Relaxed structures from a DFT study of Sb on S's site in free-standing monolayer 1T-SnS2

They can include metastable forms and reference structures, such as a clean host or a free molecule. Learned potentials proposed many of the starting structures, and made any amorphous part.

A slab (S71SbSn36, charge +2, net moment 1 μB), relaxed in r2SCAN+rVV10:
108
Lattice="21.931 0 0 -10.9655 18.9928 0 0 0 19" pbc="T T F"
S 3.774 4.233 7.443
S -0.031 4.145 7.519
S 7.466 4.273 7.521
S 18.149 4.254 7.531
S 1.834 7.396 7.542
S -1.85 7.38 7.584
S 5.528 7.414 7.589
S 16.42 7.404 7.645
S -0.005 10.569 7.649
S 1.808 0.964 7.714
S 9.115 1.043 7.748
S 11.002 4.214 7.696
S 14.601 4.209 7.698
S 9.18 7.419 7.652
S 12.798 7.396 7.684
S -3.663 10.561 7.676
S 3.667 10.574 7.659
S 7.33 10.579 7.695
S 10.973 10.57 7.715
S 14.616 10.564 7.702
S -5.486 13.729 7.742
S -1.837 13.74 7.729
S 1.829 13.736 7.727
S 5.493 13.741 7.749
S 12.794 1.047 7.761
S 16.469 1.036 7.769
S 20.168 1.017 7.795
S 5.36 1.054 7.811
S 9.148 13.748 7.774
S 12.783 13.717 7.752
S -7.323 16.872 7.792
S -3.686 16.905 7.781
S -0.01 16.888 7.764
S 3.664 16.886 7.776
S 7.331 16.894 7.812
S 10.965 16.949 7.875
Sn 1.953 3.226 8.738
Sn 19.913 3.234 8.867
Sn 5.702 3.271 8.863
Sn -0.002 6.35 8.985
Sn 3.679 6.388 8.984
Sn 10.986 6.343 9.149
Sn 14.612 6.339 9.145
Sn 7.357 6.379 9.068
Sn 18.245 6.362 9.062
Sn -5.483 9.501 9.145
Sn -1.825 9.507 9.101
Sn 1.827 9.514 9.082
Sn 5.492 9.523 9.117
Sn 9.205 3.167 9.157
Sn 12.798 3.165 9.201
Sn 16.395 3.16 9.165
Sn 9.15 9.509 9.162
Sn 12.798 9.498 9.174
Sn -7.299 12.64 9.203
Sn 10.959 12.643 9.223
Sn -3.651 12.658 9.183
Sn -0.001 12.669 9.171
Sn 3.654 12.67 9.181
Sn 7.31 12.667 9.208
Sn -1.829 15.827 9.229
Sn 1.824 15.824 9.229
Sn 0.001 18.983 9.229
Sn 3.646 18.981 9.241
Sn -5.483 15.805 9.25
Sn 5.477 15.823 9.254
Sn 9.135 15.813 9.294
Sn 12.786 15.75 9.258
Sn -7.383 18.897 9.301
Sn -3.656 18.986 9.255
Sn 7.301 18.974 9.283
Sn 0.013 0.002 9.404
S -1.766 5.175 10.449
S 1.824 5.187 10.361
S 5.434 5.198 10.443
S 0.015 8.382 10.521
S 3.644 8.392 10.533
S 7.243 2.194 10.58
S 18.364 2.184 10.603
S 9.109 5.285 10.58
S 12.799 5.287 10.636
S 16.49 5.279 10.58
S -3.616 8.399 10.575
S 7.283 8.408 10.589
S 10.962 8.429 10.629
S 14.641 8.427 10.621
S -5.458 11.569 10.648
S -1.815 11.572 10.619
S 1.823 11.566 10.612
S 5.468 11.575 10.639
S 10.957 2.124 10.675
S 14.632 2.126 10.683
S 9.123 11.575 10.669
S 12.802 11.582 10.666
S -7.289 14.716 10.705
S 10.96 14.724 10.731
S -3.649 14.761 10.69
S -0.004 14.755 10.679
S 3.644 14.753 10.691
S 7.294 14.751 10.721
S 1.818 17.937 10.705
S 5.468 17.949 10.73
S -5.497 17.972 10.727
S -1.834 17.951 10.707
S 3.11 2.07 10.763
S -9.089 17.772 10.808
S 9.098 17.932 10.794
Sb 0.744 1.882 11.557

A slab (S71SbSn36, net moment 1 μB), relaxed in r2SCAN+rVV10:
108
Lattice="21.931 0 0 -10.9655 18.9928 0 0 0 19" pbc="T T F"
S 3.699 4.246 7.698
S 7.321 4.221 7.749
S 5.489 7.395 7.748
S -5.48 13.715 7.75
S 1.815 1.027 7.762
S 5.48 1.05 7.758
S 9.142 1.055 7.766
S 12.8 1.054 7.789
S 16.459 1.056 7.839
S -0.031 4.227 7.76
S 10.973 4.218 7.77
S 14.636 4.214 7.802
S -1.839 7.391 7.761
S 1.823 7.387 7.757
S 9.141 7.387 7.759
S 12.795 7.381 7.77
S 16.446 7.376 7.775
S 14.616 10.549 7.754
S -3.655 10.555 7.75
S 0 10.557 7.756
S 3.657 10.556 7.764
S 7.312 10.559 7.768
S 10.963 10.555 7.768
S -1.823 13.72 7.758
S 1.832 13.722 7.771
S 5.485 13.724 7.787
S 9.14 13.734 7.799
S 12.783 13.72 7.773
S -7.312 16.871 7.761
S -3.65 16.88 7.756
S 0.007 16.885 7.772
S 3.662 16.887 7.797
S 7.316 16.892 7.837
S 20.095 1.05 7.884
S 18.311 4.193 7.868
S 10.959 16.928 7.869
Sn 1.883 3.2 9.066
Sn 10.968 -0.002 9.241
Sn 5.503 3.16 9.206
Sn 9.143 3.164 9.229
Sn -0.017 6.339 9.227
Sn 7.315 6.333 9.217
Sn 10.966 6.331 9.232
Sn 3.662 6.353 9.205
Sn -5.485 9.503 9.221
Sn -1.831 9.502 9.22
Sn 1.824 9.504 9.222
Sn 5.484 9.503 9.227
Sn 9.138 9.496 9.231
Sn 12.791 9.495 9.229
Sn -7.305 12.657 9.22
Sn -3.654 12.663 9.217
Sn 0.001 12.665 9.227
Sn 3.655 12.665 9.239
Sn 7.308 12.661 9.248
Sn 10.964 12.659 9.249
Sn -5.48 15.822 9.22
Sn -1.825 15.827 9.227
Sn 1.83 15.829 9.246
Sn -7.314 18.974 9.228
Sn -3.651 18.986 9.224
Sn 14.622 0 9.275
Sn 18.281 0.003 9.333
Sn 12.791 3.164 9.251
Sn 16.439 3.162 9.306
Sn 14.618 6.331 9.251
Sn -3.664 6.35 9.261
Sn -9.126 15.809 9.26
Sn 5.483 15.828 9.273
Sn 9.13 15.821 9.305
Sn 0.009 -0.001 9.384
Sn -1.823 3.174 9.382
S 3.629 2.128 10.658
S 7.304 2.112 10.69
S 10.95 2.111 10.707
S 14.582 2.114 10.744
S 1.831 5.246 10.657
S 5.471 5.269 10.667
S 9.128 5.276 10.691
S 12.78 5.281 10.71
S 16.435 5.297 10.736
S -1.849 5.397 10.749
S 3.653 8.436 10.689
S 7.305 8.433 10.689
S 10.961 8.439 10.696
S -3.668 8.48 10.697
S 0.009 8.452 10.686
S 14.617 8.451 10.697
S -5.481 11.608 10.685
S -1.827 11.61 10.687
S 1.826 11.606 10.696
S 5.476 11.592 10.705
S 9.135 11.592 10.707
S 12.8 11.599 10.696
S -7.284 14.741 10.696
S 7.293 14.736 10.742
S 10.977 14.749 10.735
S -3.653 14.771 10.687
S -0.004 14.77 10.7
S 3.646 14.763 10.718
S -9.042 17.856 10.749
S -5.469 17.94 10.687
S -1.829 17.937 10.697
S 1.815 17.934 10.72
S 18.196 2.099 10.82
S 5.459 17.923 10.755
S 9.086 17.872 10.82
Sb 0.01 2.115 11.302

A slab (S71SbSn36, net moment 1 μB), relaxed in r2SCAN+rVV10:
108
Lattice="21.931 0 0 -10.9655 18.9928 0 0 0 19" pbc="T T F"
S 0.087 4.426 7.705
S 19.915 0.83 7.772
S 1.934 0.967 8.038
S 18.141 4.294 8.016
S 5.523 1.046 8.15
S 3.728 4.247 8.065
S 7.335 4.222 8.149
S -1.856 7.398 8.116
S 1.856 7.421 8.061
S 5.509 7.397 8.117
S 16.437 7.395 8.143
S -3.662 10.56 8.141
S -0.008 10.564 8.11
S 3.664 10.56 8.116
S 7.324 10.559 8.149
S -1.834 13.72 8.141
S 1.826 13.717 8.133
S 5.477 13.704 8.145
S 7.292 16.812 8.141
S 9.157 1.057 8.163
S 12.796 1.054 8.173
S 16.428 1.055 8.18
S 10.977 4.221 8.166
S 14.614 4.219 8.157
S 9.15 7.392 8.153
S 12.79 7.395 8.155
S 10.97 10.569 8.177
S 14.611 10.567 8.165
S -5.488 13.718 8.167
S 9.154 13.733 8.197
S 12.776 13.752 8.214
S -7.312 16.856 8.188
S -3.651 16.875 8.156
S -0.001 16.885 8.152
S 3.646 16.874 8.151
S 10.958 16.978 8.325
Sn -1.734 3.076 8.537
Sn 1.913 3.127 9.389
Sn 0.032 6.363 9.492
Sn 5.51 3.151 9.606
Sn 9.147 3.164 9.631
Sn 12.786 3.161 9.639
Sn 16.417 3.154 9.617
Sn 3.67 6.341 9.553
Sn 7.317 6.332 9.609
Sn 10.965 6.336 9.626
Sn 14.607 6.341 9.609
Sn -3.665 6.367 9.6
Sn -5.489 9.519 9.614
Sn -1.825 9.522 9.593
Sn 1.836 9.512 9.563
Sn 5.488 9.498 9.595
Sn 9.143 9.501 9.627
Sn 12.79 9.507 9.632
Sn -7.316 12.68 9.645
Sn -3.66 12.673 9.615
Sn -0.001 12.667 9.591
Sn 3.654 12.656 9.6
Sn 7.307 12.656 9.628
Sn -5.484 15.833 9.641
Sn -1.831 15.828 9.614
Sn 1.821 15.82 9.609
Sn 5.47 15.801 9.624
Sn 7.309 18.91 9.564
Sn -7.305 18.989 9.614
Sn -3.646 18.99 9.624
Sn -0.003 18.987 9.631
Sn 3.635 18.97 9.641
Sn 10.967 12.675 9.672
Sn 9.133 15.824 9.693
Sn -9.142 15.86 9.716
Sn 0.017 0.105 9.838
S 3.671 2.126 11.047
S 1.783 5.299 10.963
S 5.468 5.28 11.05
S 0.013 8.435 11.011
S 3.649 8.427 11.034
S 7.327 2.122 11.093
S 10.974 2.109 11.105
S 14.627 2.117 11.108
S 9.141 5.282 11.089
S 12.807 5.281 11.091
S 16.482 5.261 11.053
S -3.655 8.45 11.069
S 7.306 8.437 11.074
S 10.97 8.437 11.094
S 14.633 8.433 11.084
S -5.472 11.603 11.093
S -1.822 11.608 11.069
S 1.823 11.597 11.053
S 5.465 11.584 11.074
S 9.13 11.591 11.106
S 12.803 11.595 11.116
S 7.274 14.724 11.105
S -7.291 14.755 11.13
S -3.645 14.768 11.091
S -0.002 14.763 11.073
S 3.638 14.756 11.08
S -5.459 17.949 11.091
S -1.821 17.934 11.092
S 1.812 17.925 11.098
S 5.46 17.928 11.072
S 18.167 2.002 11.217
S -1.802 5.473 11.159
S 10.959 14.761 11.164
S -9.019 17.92 11.195
S 8.935 17.853 11.171
Sb -1.441 2.933 11.295

A slab (S71SbSn36, net moment 1 μB), relaxed in r2SCAN+rVV10:
108
Lattice="21.931 0 0 -10.9655 18.9928 0 0 0 19" pbc="T T F"
S 3.798 4.34 7.597
S 1.759 0.979 7.727
S -0.076 4.233 7.677
S 1.832 7.445 7.7
S -1.855 7.401 7.767
S 5.539 7.422 7.778
S 10.969 10.513 7.82
S 14.624 10.515 7.815
S -3.666 10.564 7.799
S -0.022 10.604 7.766
S 3.667 10.595 7.765
S 7.322 10.555 7.802
S -5.485 13.728 7.83
S 5.476 13.741 7.825
S 9.132 13.705 7.821
S 12.783 13.663 7.799
S -1.85 13.765 7.841
S 1.813 13.766 7.824
S -7.328 16.845 7.834
S 20.088 1.031 7.948
S 12.79 1.057 7.948
S 7.345 4.205 7.921
S 10.977 4.194 7.94
S 14.662 4.186 7.94
S 12.806 7.342 7.874
S 16.456 7.343 7.852
S 9.155 7.355 7.863
S -3.689 16.928 7.922
S -0.021 16.921 7.904
S 3.646 16.913 7.897
S 7.299 16.891 7.892
S 10.939 16.877 7.877
S 5.38 1.018 7.966
S 9.103 1.065 7.963
S 16.466 1.057 7.967
S 18.349 4.156 7.962
Sn 1.937 3.295 8.733
Sn 0.003 6.392 9.176
Sn 3.667 6.404 9.173
Sn -1.829 9.521 9.241
Sn 1.822 9.542 9.197
Sn 5.481 9.52 9.249
Sn -3.631 6.324 9.316
Sn 7.317 6.356 9.335
Sn -5.469 9.48 9.281
Sn 9.141 9.486 9.294
Sn 12.802 9.468 9.302
Sn 7.298 12.648 9.277
Sn 10.956 12.619 9.281
Sn 14.632 12.623 9.274
Sn -3.666 12.67 9.288
Sn -0.012 12.69 9.272
Sn 3.646 12.682 9.266
Sn 12.782 15.733 9.277
Sn -5.513 15.824 9.342
Sn 1.815 15.843 9.341
Sn 5.476 15.825 9.336
Sn 9.113 15.776 9.328
Sn -7.442 18.922 9.309
Sn 7.26 0.013 9.441
Sn 10.947 0.005 9.408
Sn 14.623 -0.001 9.408
Sn 5.539 3.224 9.381
Sn 9.157 3.161 9.434
Sn 12.821 3.159 9.411
Sn 16.502 3.153 9.434
Sn 10.977 6.319 9.364
Sn 14.642 6.311 9.359
Sn -1.85 15.846 9.358
Sn 10.93 18.912 9.401
Sn 7.324 18.973 9.421
Sn -1.704 3.15 9.451
S 1.814 5.251 10.507
S -3.628 8.46 10.739
S 0.017 8.472 10.672
S 3.626 8.466 10.675
S -5.475 11.581 10.746
S -1.829 11.613 10.732
S 1.819 11.615 10.711
S 5.464 11.597 10.733
S 9.13 11.587 10.75
S 12.798 11.579 10.745
S 2.766 2.117 10.807
S 9.127 5.303 10.841
S 12.811 5.286 10.846
S 16.492 5.293 10.838
S -1.756 5.381 10.759
S 5.422 5.427 10.776
S 10.97 8.446 10.785
S 14.643 8.442 10.777
S 7.299 8.472 10.757
S -7.315 14.691 10.76
S 7.29 14.709 10.782
S 10.959 14.696 10.759
S -3.686 14.765 10.796
S -0.012 14.762 10.789
S 3.644 14.755 10.781
S -9.107 17.725 10.797
S -5.587 17.96 10.837
S 7.346 2.102 10.915
S 10.987 2.111 10.885
S 14.652 2.106 10.886
S 18.348 2.08 10.919
S 9.09 17.805 10.864
S -1.855 17.926 10.865
S 1.815 17.923 10.852
S 5.476 17.907 10.854
Sb 0.269 1.918 11.403

A slab (S71SbSn36, charge +1), relaxed in r2SCAN+rVV10:
108
Lattice="21.931 0 0 -10.9655 18.9928 0 0 0 19" pbc="T T F"
S 3.777 4.257 7.561
S -0.069 4.228 7.655
S 7.467 4.272 7.663
S 1.82 7.435 7.657
S 5.524 7.408 7.709
S -0.025 10.599 7.749
S 3.659 10.585 7.747
S 1.737 0.962 7.791
S -1.863 7.401 7.753
S 9.188 7.395 7.784
S 12.83 7.36 7.846
S 16.462 7.351 7.848
S 10.98 10.532 7.816
S 14.629 10.527 7.816
S -3.671 10.568 7.791
S 7.324 10.553 7.787
S -5.495 13.74 7.828
S 5.477 13.739 7.829
S 9.132 13.708 7.844
S 12.782 13.683 7.824
S -1.857 13.769 7.822
S 1.812 13.761 7.813
S 9.098 1.057 7.889
S 12.801 1.06 7.924
S 11.03 4.205 7.86
S 14.682 4.191 7.927
S -7.343 16.886 7.876
S -3.71 16.937 7.89
S -0.027 16.917 7.877
S 3.651 16.91 7.896
S 7.304 16.89 7.923
S 10.938 16.886 7.938
S 20.106 1.016 7.987
S 5.312 1.082 7.956
S 16.478 1.055 7.98
S 18.347 4.156 7.955
Sn 1.894 3.263 8.788
Sn 5.681 3.29 8.998
Sn -0.009 6.385 9.146
Sn 3.648 6.406 9.103
Sn 7.348 6.377 9.2
Sn -1.832 9.523 9.228
Sn 1.816 9.54 9.176
Sn 5.479 9.521 9.215
Sn 9.207 3.168 9.304
Sn -3.633 6.327 9.312
Sn 11 6.331 9.299
Sn 14.651 6.317 9.349
Sn -5.466 9.485 9.282
Sn 9.148 9.493 9.269
Sn 12.809 9.477 9.296
Sn 7.294 12.646 9.283
Sn 10.954 12.619 9.299
Sn 14.631 12.627 9.285
Sn -3.668 12.674 9.276
Sn -0.015 12.69 9.257
Sn 3.643 12.68 9.26
Sn 12.771 15.729 9.324
Sn -5.522 15.826 9.338
Sn -1.852 15.848 9.33
Sn 1.815 15.839 9.329
Sn 7.267 0.01 9.387
Sn 10.957 0.002 9.366
Sn -1.716 3.152 9.43
Sn 12.841 3.163 9.38
Sn 16.505 3.155 9.438
Sn 5.472 15.821 9.35
Sn 9.105 15.769 9.369
Sn -7.488 18.922 9.403
Sn 3.66 18.989 9.406
Sn 10.91 18.899 9.492
Sn 7.317 18.969 9.454
S 1.834 5.248 10.476
S 5.417 5.213 10.572
S 3.644 8.425 10.638
S 0.031 8.458 10.648
S 7.227 2.204 10.714
S 9.103 5.287 10.72
S -1.745 5.371 10.747
S 7.277 8.414 10.701
S -3.619 8.46 10.736
S -5.468 11.588 10.747
S -1.826 11.616 10.719
S 1.82 11.6 10.697
S 5.457 11.574 10.722
S 10.953 2.121 10.825
S 12.795 5.284 10.813
S 16.494 5.295 10.838
S 10.959 8.428 10.754
S 14.642 8.441 10.774
S 9.115 11.56 10.753
S 12.798 11.574 10.756
S -7.306 14.697 10.779
S 3.633 14.749 10.78
S 7.275 14.697 10.804
S 10.947 14.679 10.798
S -3.679 14.786 10.779
S -0.02 14.771 10.77
S 1.801 17.928 10.834
S -5.565 17.998 10.825
S -1.864 17.957 10.825
S 2.797 2.104 10.859
S 14.639 2.109 10.88
S 18.36 2.091 10.931
S -9.125 17.7 10.878
S 9.069 17.798 10.918
S 5.461 17.905 10.871
Sb 0.296 1.967 11.439

A slab (S71SbSn36, charge +1), relaxed in r2SCAN+rVV10:
108
Lattice="21.931 0 0 -10.9655 18.9928 0 0 0 19" pbc="T T F"
S -0.119 4.313 7.658
S 2.006 0.78 7.805
S 18.053 4.322 7.781
S 16.412 1.03 8.028
S 20.079 1.033 7.973
S 14.534 4.221 8.024
S 3.753 4.259 7.98
S -1.85 7.38 7.972
S 1.85 7.364 8.039
S 16.376 7.428 7.994
S 9.121 1.037 8.124
S 12.759 1.044 8.082
S 7.298 4.203 8.1
S 10.924 4.213 8.092
S 5.487 7.38 8.071
S 9.126 7.39 8.086
S 12.749 7.398 8.068
S -3.672 10.539 8.059
S 0.003 10.535 8.051
S 3.652 10.545 8.07
S 7.314 10.564 8.096
S 10.948 10.572 8.119
S 14.589 10.566 8.091
S -5.483 13.69 8.115
S -1.834 13.697 8.09
S 1.824 13.701 8.082
S 5.487 13.716 8.097
S -7.297 16.798 8.139
S -3.657 16.857 8.126
S -0.011 16.866 8.097
S 3.648 16.857 8.076
S 7.333 16.862 8.113
S 5.49 1.035 8.163
S 12.768 13.738 8.167
S 9.156 13.758 8.165
S 10.973 17.015 8.342
Sn 1.734 3.014 8.566
Sn 19.834 3.209 8.998
Sn 16.347 3.142 9.444
Sn -0.017 6.346 9.41
Sn 18.204 6.357 9.376
Sn 12.751 3.154 9.545
Sn 7.321 6.334 9.546
Sn 14.576 6.333 9.497
Sn 3.679 6.356 9.533
Sn -1.844 9.499 9.495
Sn 1.823 9.508 9.527
Sn 5.486 9.514 9.54
Sn 16.421 9.495 9.525
Sn -0.004 12.652 9.542
Sn 3.655 12.664 9.55
Sn 3.631 18.973 9.525
Sn 7.304 18.982 9.517
Sn 5.52 3.143 9.578
Sn 9.134 3.149 9.582
Sn 10.947 6.329 9.555
Sn 9.13 9.502 9.569
Sn 12.77 9.498 9.563
Sn -3.658 12.64 9.559
Sn 14.614 12.644 9.592
Sn 7.309 12.675 9.58
Sn 10.954 12.667 9.629
Sn -5.468 15.779 9.608
Sn -1.824 15.803 9.571
Sn 1.823 15.813 9.552
Sn 5.479 15.83 9.564
Sn -7.295 18.883 9.571
Sn -3.633 18.954 9.612
Sn -0.005 18.97 9.57
Sn 12.796 15.802 9.682
Sn 9.139 15.851 9.678
Sn 0.025 0.079 9.941
S -1.747 5.029 10.714
S 18.32 2.2 10.818
S 16.475 5.256 10.89
S -3.641 8.352 10.939
S -0.04 8.386 10.939
S 10.96 2.1 11.04
S 14.612 2.118 10.985
S 5.447 5.256 10.998
S 9.119 5.273 11.029
S 12.792 5.27 11.001
S 3.642 8.44 10.995
S 7.284 8.426 11.017
S 10.951 8.426 11.029
S 14.62 8.409 10.993
S -5.464 11.547 11.029
S -1.827 11.562 11.002
S 1.814 11.583 11.008
S 5.463 11.596 11.024
S 0.004 14.745 11.024
S 3.644 14.766 11.022
S 1.826 17.928 11.02
S 5.457 17.97 10.996
S 7.307 2.108 11.069
S 1.809 5.49 11.105
S 9.112 11.588 11.06
S 12.791 11.575 11.061
S -7.273 14.699 11.089
S -3.633 14.731 11.051
S 7.271 14.759 11.065
S 10.959 14.75 11.137
S -5.451 17.912 11.065
S -1.806 17.911 11.058
S 3.775 2.012 11.215
S -8.932 17.826 11.189
S 8.968 17.927 11.155
Sb 1.489 2.967 11.342

A slab (S71SbSn36, net moment 1 μB), relaxed in HSE06:
108
Lattice="21.9573 0 0 -10.9787 19.0156 0 0 0 19" pbc="T T F"
S 3.726 4.263 7.674
S 5.501 7.41 7.749
S -3.661 10.564 7.744
S -0.001 10.566 7.746
S -5.491 13.733 7.745
S -1.826 13.736 7.743
S -3.659 16.902 7.747
S 1.803 1.025 7.782
S 5.481 1.053 7.758
S 9.154 1.059 7.764
S 12.82 1.057 7.8
S -0.04 4.22 7.778
S 7.337 4.228 7.75
S 10.992 4.225 7.78
S 14.661 4.216 7.825
S -1.844 7.392 7.768
S 1.824 7.391 7.756
S 9.158 7.4 7.768
S 12.815 7.39 7.784
S 16.469 7.378 7.79
S 3.664 10.568 7.762
S 7.326 10.576 7.779
S 10.977 10.572 7.784
S 14.633 10.561 7.761
S 1.837 13.739 7.764
S 5.495 13.744 7.799
S 12.794 13.743 7.791
S 9.152 13.758 7.826
S -7.33 16.893 7.77
S 0.008 16.907 7.764
S 3.671 16.909 7.81
S 20.114 1.047 7.932
S 16.481 1.056 7.871
S 18.34 4.187 7.908
S 7.325 16.914 7.871
S 10.967 16.958 7.911
Sn 1.912 3.218 9.01
Sn 5.518 3.165 9.188
Sn 9.157 3.168 9.217
Sn -0.018 6.343 9.217
Sn 7.327 6.343 9.205
Sn 10.981 6.34 9.228
Sn 3.671 6.366 9.185
Sn -5.49 9.515 9.209
Sn -1.832 9.513 9.2
Sn 1.826 9.516 9.199
Sn 5.492 9.516 9.215
Sn 9.151 9.509 9.228
Sn 12.808 9.507 9.226
Sn -7.313 12.673 9.209
Sn -3.659 12.678 9.19
Sn 0 12.68 9.197
Sn 3.658 12.68 9.223
Sn -5.487 15.842 9.202
Sn -1.827 15.845 9.198
Sn 1.831 15.847 9.227
Sn -7.325 18.998 9.221
Sn -3.655 19.009 9.202
Sn 0.002 19.013 9.224
Sn 14.637 -0.002 9.278
Sn 12.807 3.167 9.251
Sn 16.458 3.163 9.325
Sn 14.637 6.338 9.255
Sn -3.667 6.356 9.267
Sn 7.316 12.676 9.251
Sn 10.978 12.676 9.255
Sn -9.137 15.83 9.269
Sn 5.487 15.846 9.278
Sn 9.137 15.84 9.327
Sn 0.001 0.002 9.423
Sn 18.298 0 9.36
Sn -1.826 3.169 9.419
S 3.622 2.145 10.615
S 1.839 5.236 10.613
S 5.478 5.276 10.633
S -1.828 11.626 10.644
S -3.654 14.789 10.645
S 7.312 2.112 10.658
S 10.958 2.11 10.682
S 14.591 2.113 10.736
S 9.138 5.281 10.666
S 12.793 5.287 10.694
S 16.454 5.308 10.73
S -1.844 5.416 10.742
S 3.655 8.446 10.656
S 7.313 8.443 10.665
S 10.976 8.45 10.677
S -3.668 8.497 10.672
S 0.012 8.465 10.652
S 14.639 8.465 10.677
S -5.481 11.625 10.651
S 1.824 11.619 10.656
S 5.476 11.604 10.681
S 9.146 11.605 10.694
S 12.821 11.614 10.677
S 7.295 14.748 10.736
S -7.284 14.759 10.673
S -0.008 14.785 10.657
S 3.64 14.775 10.693
S 10.994 14.764 10.731
S -9.039 17.878 10.746
S 1.808 17.95 10.693
S -5.472 17.963 10.655
S -1.834 17.955 10.658
S 18.206 2.098 10.832
S 5.453 17.938 10.753
S 9.087 17.885 10.834
Sb 0.015 2.121 11.326

A slab (S71SbSn36, charge -1), relaxed in r2SCAN+rVV10:
108
Lattice="21.931 0 0 -10.9655 18.9928 0 0 0 19" pbc="T T F"
S 9.139 1.051 7.723
S 12.793 1.051 7.723
S 7.294 4.216 7.747
S 10.965 4.218 7.717
S 14.636 4.215 7.746
S 5.472 7.373 7.743
S 9.132 7.382 7.718
S 12.798 7.382 7.717
S 16.459 7.373 7.741
S -3.652 10.554 7.715
S 0.001 10.555 7.722
S 3.652 10.554 7.717
S 7.309 10.552 7.712
S 10.965 10.558 7.716
S 14.621 10.552 7.711
S -5.479 13.72 7.717
S -1.825 13.72 7.714
S 1.826 13.72 7.715
S 5.479 13.72 7.719
S 9.142 13.734 7.743
S 12.788 13.734 7.742
S -3.652 16.883 7.727
S 0.001 16.882 7.718
S 3.653 16.882 7.728
S 1.844 1.046 7.843
S 20.087 1.046 7.845
S 5.483 1.053 7.769
S 16.449 1.052 7.771
S 0 4.238 7.843
S -1.825 7.386 7.764
S 1.827 7.386 7.765
S -7.308 16.885 7.767
S 7.308 16.885 7.769
S 3.609 4.193 7.857
S 18.322 4.192 7.856
S 10.966 16.938 7.856
Sn 7.31 0 9.203
Sn 10.966 0.001 9.185
Sn 14.621 0 9.204
Sn 9.14 3.163 9.189
Sn 12.791 3.162 9.189
Sn -3.648 6.342 9.25
Sn 7.306 6.328 9.202
Sn 10.965 6.331 9.179
Sn 14.625 6.329 9.201
Sn -5.481 9.5 9.181
Sn -1.827 9.496 9.195
Sn 1.828 9.496 9.197
Sn 5.481 9.5 9.183
Sn 9.138 9.496 9.177
Sn 12.793 9.496 9.175
Sn -7.307 12.662 9.182
Sn -3.655 12.662 9.178
Sn 0 12.661 9.18
Sn 3.656 12.662 9.179
Sn 7.306 12.662 9.184
Sn 10.965 12.667 9.2
Sn -5.483 15.828 9.199
Sn -1.828 15.828 9.183
Sn 1.828 15.828 9.184
Sn 5.483 15.828 9.202
Sn 3.649 0.004 9.268
Sn 18.283 0.004 9.271
Sn 5.488 3.154 9.255
Sn 16.442 3.154 9.254
Sn 0.001 6.324 9.265
Sn 3.649 6.341 9.252
Sn -9.125 15.828 9.252
Sn 9.125 15.828 9.253
Sn 0.001 0.017 9.389
Sn -1.814 3.158 9.391
Sn 1.812 3.157 9.39
S 10.966 8.442 10.641
S 7.319 8.451 10.649
S 14.612 8.451 10.648
S -5.484 11.606 10.643
S -1.83 11.618 10.648
S 1.83 11.618 10.649
S 5.484 11.605 10.645
S 9.135 11.594 10.648
S 12.796 11.594 10.647
S 0 14.771 10.646
S 7.363 2.11 10.678
S 10.965 2.112 10.651
S 14.568 2.11 10.678
S 5.511 5.293 10.698
S 9.15 5.281 10.652
S 12.781 5.281 10.652
S 16.42 5.293 10.696
S -3.681 8.488 10.67
S 0 8.485 10.677
S 3.68 8.488 10.673
S -7.283 14.726 10.673
S 7.283 14.726 10.675
S 10.966 14.739 10.696
S -3.646 14.763 10.65
S 3.646 14.763 10.652
S -5.446 17.916 10.682
S -1.816 17.933 10.654
S 1.816 17.933 10.655
S 5.446 17.916 10.684
S 3.788 2.079 10.773
S 18.142 2.081 10.774
S -1.868 5.409 10.77
S 1.868 5.408 10.771
S -9.044 17.837 10.772
S 9.045 17.836 10.774
Sb 0 2.11 11.289
